Relaxed structures from a DFT study of one added water molecule (whole or as two hydroxyls) in amorphous In-Ga-Zn oxide (In:Ga:Zn = 1:3:6)

They can include metastable forms and reference structures, such as a clean host or a free molecule. Learned potentials proposed many of the starting structures, and made any amorphous part.

A periodic cell (Ga21H2In7O85Zn42), relaxed in r2SCAN:
157
Lattice="12.4841 0 0 0 12.4841 0 0 0 12.4841" pbc="T T T"
O 6.847 2.946 0.126
Zn 1.226 4.94 0.135
Ga 3.542 7.475 0.065
O 0.409 10.833 0.406
Zn 11.383 3.635 0.554
Zn 6.159 4.659 0.591
O 9.617 2.834 0.883
Zn 2.237 11.438 0.874
O 2.456 6.151 1.035
O 8.046 0.301 1.178
O 11.156 0.514 1.19
O 1.538 0.786 1.167
In 10.845 6.942 1.241
O 4.627 1.351 1.418
O 0.312 8.135 1.415
O 8.906 5.765 1.493
O 6.15 10.174 1.491
Zn 3.747 3.097 1.621
O 4.508 7.54 1.638
Zn 6.529 1.714 1.665
O 0.526 3.851 1.662
Ga 9.57 1.209 1.83
H 8.268 6.428 1.851
O 10.276 8.722 2.11
O 5.162 4.488 2.226
Ga 0.173 0.35 2.325
Zn 1.198 6.712 2.429
Ga 5.718 8.639 2.394
Zn 7.294 11.418 2.45
Zn 3.858 5.884 2.486
O 7.335 7.774 2.643
Zn 8.821 4.183 2.733
O 2.813 11.236 2.7
Zn 4.109 0.1 2.861
O 7.546 2.658 3.021
O 11.84 6.471 3.115
In 12.141 9.205 3.082
Ga 1.137 3.23 3.25
Ga 8.83 8.798 3.16
O 6.04 0.052 3.334
O 2.972 3.154 3.436
O 8.757 10.615 3.401
O 12.123 11.337 3.358
O 9.677 0.847 3.648
O 0.271 1.656 3.621
O 10.496 3.775 3.613
Zn 6.208 3.941 3.843
O 2.618 6.557 3.857
O 5.047 8.91 4.059
Zn 1.707 11.128 4.214
O 7.771 5.03 4.324
Ga 11.503 5.133 4.27
Zn 10.329 11.443 4.321
Zn 11.028 2.106 4.41
Zn 7.22 6.838 4.444
O 1.475 9.147 4.377
Zn 3.239 8.421 4.458
H 7.818 10.682 4.531
Zn 8.108 1.644 4.576
O 0.709 4.426 4.682
O 8.802 7.917 4.769
O 3.978 0.718 4.865
O 11.341 8.935 5.005
Ga 3.707 2.565 5.054
Ga 5.661 12.27 5.138
O 7.103 10.798 5.239
O 5.362 3.279 5.433
Ga 1.861 5.797 5.382
Ga 10.315 7.614 5.706
O 10.619 5.723 5.822
O 1.307 11.744 5.909
O 7.004 0.785 5.971
Zn 8.794 4.782 5.986
In 5.829 9.221 6.007
O 8.675 2.846 6.145
Zn 0.514 8.821 6.088
O 11.31 1.675 6.228
O 6.454 7.138 6.204
O 0.657 6.84 6.302
O 10.145 11.319 6.28
O 2.425 2.403 6.393
O 3.267 5.233 6.403
O 3.903 8.216 6.395
O 4.825 11.101 6.385
Zn 2.702 0.34 6.51
Zn 6.671 2.563 6.735
Zn 4.71 6.424 6.846
Zn 12.083 11.924 6.792
Zn 0.511 2.265 6.948
In 8.083 11.627 7.028
Ga 9.884 2.051 7.336
Zn 12.035 5.752 7.436
O 9.901 7.942 7.464
O 7.324 9.551 7.536
O 12.268 9.898 7.626
Zn 2.623 3.958 7.669
Zn 10.287 9.809 7.674
O 8.398 5.38 7.85
O 0.647 4.042 7.861
In 7.861 7.454 7.852
Zn 3.241 8.904 7.974
O 3.781 0.498 8.115
O 0.368 0.682 8.141
O 9.095 0.638 8.173
Ga 4.911 11.53 8.198
O 6.733 2.794 8.605
O 5.45 6.086 8.646
O 10.441 3.136 8.707
O 6.654 11.909 8.663
O 1.737 8.107 8.785
Zn 5.686 4.268 8.857
Ga 9.466 4.636 9.119
O 4.274 10.05 9.081
O 3.746 3.487 9.203
O 11.136 5.633 9.229
Ga 0.506 9.412 9.234
O 9.447 10.457 9.366
Ga 3.677 1.637 9.541
Zn 7.388 10.062 9.509
Zn 6.903 1.142 9.613
Zn 10.052 12.387 9.625
Ga 0.873 0.069 9.759
In 12.332 3.853 9.779
O 7.487 8.069 9.832
O 1.493 10.818 9.91
Zn 2.085 6.934 10.222
O 2.154 1.183 10.518
O 5.137 1.206 10.54
In 5.741 7.149 10.461
O 1.381 5.185 10.591
O 11.917 8.688 10.58
O 11.684 12.443 10.608
Zn 3.159 10.07 10.702
Zn 11.36 6.744 10.795
Zn 3.273 4.442 10.873
O 8.946 4.376 10.886
Zn 9.904 9.291 10.921
O 8.485 1.099 10.954
O 3.859 6.301 11.059
O 6.937 10.964 11.316
O 12.285 2.817 11.504
O 2.271 8.486 11.607
O 4.898 8.702 11.627
Ga 8.483 2.824 11.814
Zn 8.507 6.148 11.827
O 9.811 7.533 11.78
O 6.646 5.997 11.917
Ga 8.284 12.004 11.979
O 9.796 10.953 12.082
Zn 4.412 0.697 12.154
Zn 1.437 2.056 12.214
Zn 0.537 9.036 12.238
O 3.886 11.268 12.182
Ga 5.519 10.28 12.271
Ga 11.453 11.77 12.3
O 2.906 3.385 12.42
O 11.713 5.58 12.407

A periodic cell (Ga21H2In7O85Zn42), relaxed in HSE06:
157
Lattice="12.4841 0 0 0 12.4841 0 0 0 12.4841" pbc="T T T"
O 6.858 2.95 0.116
Zn 1.222 4.949 0.146
Ga 3.553 7.48 0.059
O 0.411 10.837 0.39
Zn 11.384 3.64 0.549
Zn 6.159 4.654 0.586
O 9.624 2.814 0.866
Zn 2.234 11.438 0.883
O 2.449 6.174 1.034
O 8.049 0.298 1.175
O 11.153 0.499 1.193
O 1.525 0.782 1.156
In 10.848 6.949 1.251
O 4.641 1.35 1.41
O 0.301 8.151 1.429
O 8.909 5.774 1.51
O 6.154 10.158 1.484
Zn 3.747 3.085 1.615
O 4.51 7.549 1.633
Zn 6.543 1.723 1.651
O 0.522 3.849 1.665
Ga 9.573 1.204 1.821
H 8.273 6.437 1.861
O 10.275 8.715 2.119
O 5.15 4.49 2.217
Ga 0.17 0.348 2.319
Zn 1.204 6.738 2.439
Ga 5.721 8.636 2.399
Zn 7.29 11.413 2.442
Zn 3.852 5.896 2.469
O 7.335 7.773 2.647
O 2.808 11.257 2.705
Zn 8.814 4.201 2.769
Zn 4.115 0.109 2.865
O 7.536 2.672 3.02
O 11.841 6.468 3.108
In 12.131 9.209 3.088
Ga 1.136 3.224 3.244
Ga 8.827 8.796 3.157
O 6.04 0.037 3.337
O 2.966 3.131 3.432
O 8.749 10.607 3.4
O 12.121 11.331 3.351
O 9.676 0.855 3.638
O 0.266 1.655 3.606
O 10.495 3.784 3.62
Zn 6.193 3.943 3.842
O 2.625 6.557 3.862
O 5.061 8.897 4.066
Zn 1.696 11.112 4.215
O 7.749 5.036 4.342
Ga 11.512 5.135 4.263
Zn 10.314 11.449 4.314
Zn 11.032 2.108 4.404
O 1.475 9.137 4.37
Zn 7.22 6.848 4.457
Zn 3.247 8.415 4.473
H 7.811 10.68 4.533
Zn 8.111 1.655 4.569
O 0.716 4.431 4.666
O 8.81 7.91 4.758
O 3.991 0.717 4.871
O 11.346 8.914 4.999
Ga 3.703 2.556 5.05
Ga 5.671 12.269 5.137
O 7.109 10.8 5.24
O 5.351 3.271 5.429
Ga 1.869 5.789 5.377
Ga 10.311 7.606 5.699
O 10.626 5.723 5.812
O 1.323 11.739 5.913
O 7.015 0.781 5.961
Zn 8.795 4.781 5.994
In 5.838 9.232 6.01
O 8.671 2.847 6.147
Zn 0.51 8.792 6.081
O 11.306 1.706 6.224
O 6.46 7.162 6.222
O 0.668 6.82 6.306
O 10.145 11.313 6.276
O 2.422 2.398 6.387
O 3.268 5.241 6.407
O 3.918 8.234 6.408
O 4.843 11.106 6.39
Zn 2.72 0.339 6.501
Zn 6.671 2.554 6.727
Zn 12.103 11.887 6.801
Zn 4.707 6.442 6.869
Zn 0.508 2.25 6.965
In 8.086 11.637 7.022
Ga 9.886 2.056 7.334
Zn 12.033 5.727 7.427
O 9.893 7.942 7.447
O 7.342 9.57 7.523
O 12.268 9.877 7.628
Zn 2.618 3.954 7.656
Zn 10.284 9.805 7.669
In 7.868 7.469 7.846
O 0.645 4.031 7.877
O 8.409 5.4 7.853
Zn 3.252 8.931 7.981
O 3.783 0.497 8.12
O 0.352 0.664 8.143
O 9.114 0.632 8.157
Ga 4.923 11.541 8.198
O 6.709 2.792 8.595
O 10.437 3.149 8.698
O 5.424 6.069 8.664
O 6.661 11.917 8.657
O 1.756 8.12 8.789
Zn 5.644 4.247 8.872
Ga 9.464 4.641 9.118
O 4.277 10.076 9.088
O 3.719 3.477 9.21
O 11.133 5.634 9.233
Ga 0.508 9.403 9.235
O 9.456 10.448 9.371
Ga 3.665 1.63 9.545
Zn 7.395 10.065 9.5
Zn 6.887 1.15 9.616
Zn 10.048 12.378 9.624
Ga 0.861 0.065 9.761
In 12.326 3.875 9.783
O 7.46 8.069 9.803
O 1.478 10.817 9.904
Zn 2.102 6.949 10.229
O 2.144 1.171 10.513
O 5.122 1.215 10.544
In 5.747 7.131 10.462
O 1.364 5.21 10.594
O 11.929 8.679 10.585
O 11.68 12.453 10.614
Zn 3.151 10.089 10.699
Zn 11.355 6.74 10.805
Zn 3.24 4.448 10.869
O 8.947 4.369 10.881
Zn 9.919 9.293 10.934
O 8.475 1.094 10.954
O 3.863 6.298 11.066
O 6.938 10.962 11.321
O 12.289 2.84 11.492
O 2.286 8.498 11.613
O 4.917 8.684 11.621
Ga 8.491 2.818 11.81
Zn 8.517 6.129 11.85
O 9.809 7.532 11.787
O 6.652 5.993 11.913
Ga 8.283 12.002 11.977
O 9.799 10.963 12.078
Zn 4.419 0.67 12.154
Zn 1.432 2.059 12.205
Zn 0.55 9.036 12.245
O 3.897 11.251 12.189
Ga 5.528 10.257 12.266
Ga 11.455 11.773 12.298
O 2.887 3.398 12.425
O 11.704 5.591 12.424

A periodic cell (Ga21H2In7O85Zn42), relaxed in r2SCAN:
157
Lattice="12.4841 0 0 0 12.4841 0 0 0 12.4841" pbc="T T T"
Zn 1.281 4.952 0.028
O 6.9 3.035 0.059
Ga 3.616 7.516 0.104
O 0.469 10.826 0.277
Zn 6.165 4.803 0.549
Zn 11.22 4.033 0.615
Zn 2.233 11.552 0.678
O 9.685 2.699 0.804
O 2.516 6.18 0.991
O 1.517 0.838 1.105
O 8.049 0.205 1.241
O 11.168 0.391 1.172
O 9.476 5.384 1.241
In 10.796 7.048 1.26
O 4.725 1.32 1.393
O 4.968 7.133 1.39
Zn 6.625 1.768 1.521
O 0.414 8.168 1.487
O 6.191 10.095 1.473
Zn 3.793 3.057 1.587
H 2.015 8.689 1.727
Ga 9.609 1.152 1.802
O 0.486 4.255 1.806
O 2.978 8.913 1.8
H 3.002 9.881 2.149
O 5.208 4.395 2.171
O 10.289 8.829 2.197
Ga 0.185 0.323 2.291
Zn 1.077 6.408 2.317
Ga 5.806 8.478 2.276
Zn 3.886 5.83 2.418
O 2.746 11.292 2.59
Zn 7.325 11.28 2.569
Zn 8.88 4.206 2.656
O 7.433 7.81 2.739
Zn 4.131 0.066 2.789
O 7.62 2.583 2.958
Ga 1.135 3.296 3.213
O 11.793 6.584 3.219
In 12.173 9.125 3.189
Ga 8.882 8.807 3.344
O 2.97 3.17 3.392
O 12.167 11.319 3.358
O 5.966 12.29 3.407
O 0.288 1.698 3.519
O 9.762 0.804 3.621
O 10.491 3.761 3.689
Zn 6.249 3.839 3.766
O 2.607 6.477 3.774
O 8.63 10.571 3.757
O 5.023 8.889 3.889
Zn 1.702 11.156 4.178
O 7.804 4.911 4.285
Ga 11.516 5.135 4.267
Zn 3.215 8.334 4.271
Zn 10.336 11.406 4.306
Zn 11.081 2.083 4.4
Zn 7.31 6.722 4.359
O 1.514 9.182 4.414
Zn 8.196 1.603 4.512
O 0.715 4.415 4.716
O 3.858 0.732 4.808
O 8.958 7.671 4.794
Ga 3.661 2.584 5.027
O 11.373 8.977 5.118
Ga 5.503 12.439 5.147
O 5.41 3.106 5.344
Ga 1.889 5.796 5.35
Ga 10.466 7.539 5.758
In 5.799 9.136 5.79
O 7.099 0.606 5.86
Zn 8.86 4.736 5.94
O 10.71 5.65 5.894
O 1.335 11.716 5.888
O 8.686 2.782 6.11
O 6.467 7.089 6.1
Zn 0.603 8.878 6.14
O 11.354 1.648 6.233
O 3.307 5.191 6.342
O 0.714 6.87 6.287
O 3.925 8.178 6.284
O 5.036 11.06 6.275
O 10.233 11.378 6.291
O 2.429 2.449 6.403
Zn 2.515 0.436 6.66
Zn 6.729 2.483 6.659
Zn 4.741 6.389 6.807
Zn 12.122 11.982 6.753
Zn 0.488 2.393 6.945
O 7.516 9.64 6.878
In 8.203 11.631 7
Ga 9.913 2.054 7.325
Zn 12.125 5.763 7.448
O 9.986 7.941 7.498
In 7.925 7.521 7.628
Zn 10.375 9.813 7.606
Zn 2.675 3.997 7.701
O 12.336 9.958 7.652
O 8.427 5.405 7.79
O 0.703 4.085 7.898
Zn 3.243 8.835 7.869
O 3.88 0.488 8.041
O 0.618 0.704 8.045
Ga 4.95 11.475 8.107
O 9.095 0.673 8.191
O 6.748 2.715 8.521
O 10.517 3.193 8.619
O 5.428 6.024 8.601
O 6.699 11.813 8.614
Zn 5.763 4.23 8.805
O 1.758 8.103 8.754
O 4.281 10.007 8.955
Ga 9.52 4.687 9.061
O 3.818 3.459 9.188
O 11.179 5.685 9.223
Ga 0.575 9.44 9.247
O 9.413 10.464 9.265
Ga 3.739 1.616 9.5
O 7.281 8.249 9.471
Zn 7.386 10.153 9.516
Zn 6.969 1.097 9.57
Ga 0.944 0.074 9.711
Zn 10.026 12.373 9.66
In 12.354 3.931 9.819
O 1.586 10.842 9.892
Zn 2.18 6.929 10.201
In 5.789 7.138 10.394
O 11.736 0.032 10.533
O 2.194 1.216 10.485
O 5.202 1.165 10.484
O 1.511 5.16 10.493
O 11.924 8.776 10.564
Zn 3.242 9.999 10.651
O 9.098 4.315 10.827
Zn 11.354 6.847 10.763
Zn 9.911 9.309 10.847
O 8.497 1.061 10.949
Zn 3.379 4.443 10.863
O 3.945 6.304 11.06
O 6.947 10.992 11.323
O 2.295 8.442 11.537
O 4.918 8.733 11.567
O 12.313 3.083 11.656
O 6.802 5.923 11.709
O 9.765 7.585 11.739
Ga 8.55 2.818 11.781
O 9.839 10.991 11.947
Zn 8.662 5.978 11.987
Ga 8.297 11.996 12.018
Zn 4.516 0.692 12.117
Zn 1.417 2.101 12.149
O 3.927 11.287 12.131
Zn 0.572 8.976 12.232
Ga 11.509 11.768 12.213
Ga 5.544 10.281 12.279
O 2.908 3.397 12.418
O 11.919 5.871 12.363

A periodic cell (Ga21H2In7O85Zn42), relaxed in HSE06:
157
Lattice="12.4841 0 0 0 12.4841 0 0 0 12.4841" pbc="T T T"
O 6.911 3.038 0.049
Zn 1.277 4.955 0.036
Ga 3.624 7.509 0.092
O 0.463 10.822 0.267
Zn 6.17 4.794 0.544
Zn 11.226 4.027 0.619
Zn 2.225 11.538 0.695
O 9.692 2.685 0.791
O 2.518 6.186 0.986
O 1.499 0.827 1.089
O 8.051 0.211 1.232
O 11.164 0.381 1.175
O 9.477 5.381 1.247
In 10.801 7.03 1.266
O 4.735 1.318 1.391
O 4.956 7.154 1.395
Zn 6.634 1.78 1.511
O 0.428 8.178 1.502
O 6.184 10.09 1.466
Zn 3.795 3.049 1.585
H 2.022 8.698 1.741
Ga 9.61 1.148 1.795
O 0.487 4.247 1.809
O 2.977 8.935 1.815
O 5.201 4.399 2.166
O 10.302 8.806 2.184
H 2.995 9.891 2.166
Ga 0.181 0.321 2.285
Zn 1.09 6.423 2.322
Ga 5.799 8.487 2.282
Zn 3.886 5.842 2.408
O 2.74 11.313 2.601
Zn 7.318 11.282 2.555
Zn 8.884 4.218 2.68
O 7.424 7.813 2.728
Zn 4.135 0.072 2.799
O 7.613 2.593 2.96
Ga 1.137 3.293 3.212
O 11.796 6.575 3.208
In 12.171 9.123 3.185
Ga 8.882 8.801 3.309
O 12.167 11.312 3.347
O 2.966 3.15 3.392
O 5.96 12.266 3.417
O 0.286 1.699 3.502
O 9.762 0.813 3.613
O 10.495 3.767 3.701
O 8.646 10.563 3.707
Zn 6.246 3.844 3.766
O 2.617 6.479 3.782
O 5.037 8.881 3.906
Zn 1.683 11.142 4.182
O 7.793 4.924 4.29
Ga 11.526 5.136 4.263
Zn 3.22 8.336 4.286
Zn 10.324 11.406 4.299
Zn 11.09 2.082 4.396
Zn 7.312 6.738 4.361
O 1.51 9.176 4.416
Zn 8.204 1.613 4.509
O 0.723 4.421 4.704
O 3.878 0.736 4.824
O 8.961 7.678 4.761
Ga 3.665 2.583 5.026
O 11.376 8.956 5.103
Ga 5.515 12.431 5.151
O 5.406 3.109 5.344
Ga 1.899 5.791 5.349
Ga 10.447 7.54 5.743
In 5.804 9.144 5.801
O 7.108 0.599 5.854
Zn 8.86 4.736 5.942
O 10.712 5.66 5.88
O 1.343 11.726 5.889
O 8.685 2.782 6.113
O 6.477 7.11 6.109
Zn 0.591 8.843 6.133
O 11.351 1.665 6.232
O 3.312 5.197 6.347
O 0.728 6.849 6.296
O 3.942 8.191 6.302
O 5.044 11.064 6.285
O 10.228 11.372 6.286
O 2.429 2.448 6.395
Zn 2.542 0.437 6.637
Zn 6.732 2.473 6.655
Zn 4.746 6.402 6.823
Zn 12.132 11.959 6.76
O 7.518 9.663 6.871
Zn 0.49 2.37 6.97
In 8.208 11.642 7.005
Ga 9.917 2.058 7.324
Zn 12.118 5.738 7.434
O 9.962 7.944 7.472
In 7.92 7.524 7.633
Zn 10.369 9.809 7.603
Zn 2.667 3.993 7.688
O 12.331 9.934 7.651
O 8.439 5.418 7.79
O 0.699 4.07 7.911
Zn 3.264 8.86 7.884
O 3.88 0.489 8.049
O 0.596 0.689 8.056
Ga 4.96 11.488 8.111
O 9.118 0.667 8.18
O 6.723 2.709 8.514
O 10.513 3.202 8.614
O 5.428 6.018 8.614
O 6.705 11.822 8.615
Zn 5.728 4.214 8.817
O 1.779 8.117 8.757
O 4.286 10.037 8.969
Ga 9.519 4.689 9.06
O 3.797 3.453 9.192
O 11.176 5.684 9.225
Ga 0.577 9.431 9.244
O 9.416 10.456 9.271
O 7.255 8.249 9.45
Ga 3.728 1.612 9.502
Zn 7.392 10.154 9.515
Zn 6.947 1.106 9.582
Ga 0.934 0.068 9.715
Zn 10.024 12.366 9.664
In 12.351 3.951 9.822
O 1.572 10.838 9.887
Zn 2.193 6.939 10.203
In 5.796 7.127 10.397
O 11.734 0.034 10.542
O 2.186 1.207 10.48
O 5.183 1.178 10.495
O 1.498 5.179 10.495
O 11.937 8.765 10.564
Zn 3.234 10.011 10.653
O 9.084 4.316 10.819
Zn 11.35 6.844 10.769
O 8.486 1.062 10.949
Zn 3.351 4.445 10.862
Zn 9.931 9.313 10.864
O 3.951 6.299 11.058
O 6.948 10.987 11.329
O 2.308 8.446 11.544
O 12.314 3.096 11.641
O 4.929 8.72 11.558
O 6.803 5.941 11.724
O 9.769 7.583 11.744
Ga 8.558 2.817 11.777
O 9.838 11.003 11.945
Zn 8.664 5.979 11.994
Ga 8.293 11.998 12.014
Zn 4.504 0.67 12.121
Zn 1.411 2.101 12.141
O 3.929 11.273 12.138
Zn 0.582 8.972 12.24
Ga 11.509 11.77 12.215
Ga 5.545 10.264 12.272
O 2.895 3.4 12.422
O 11.917 5.876 12.373
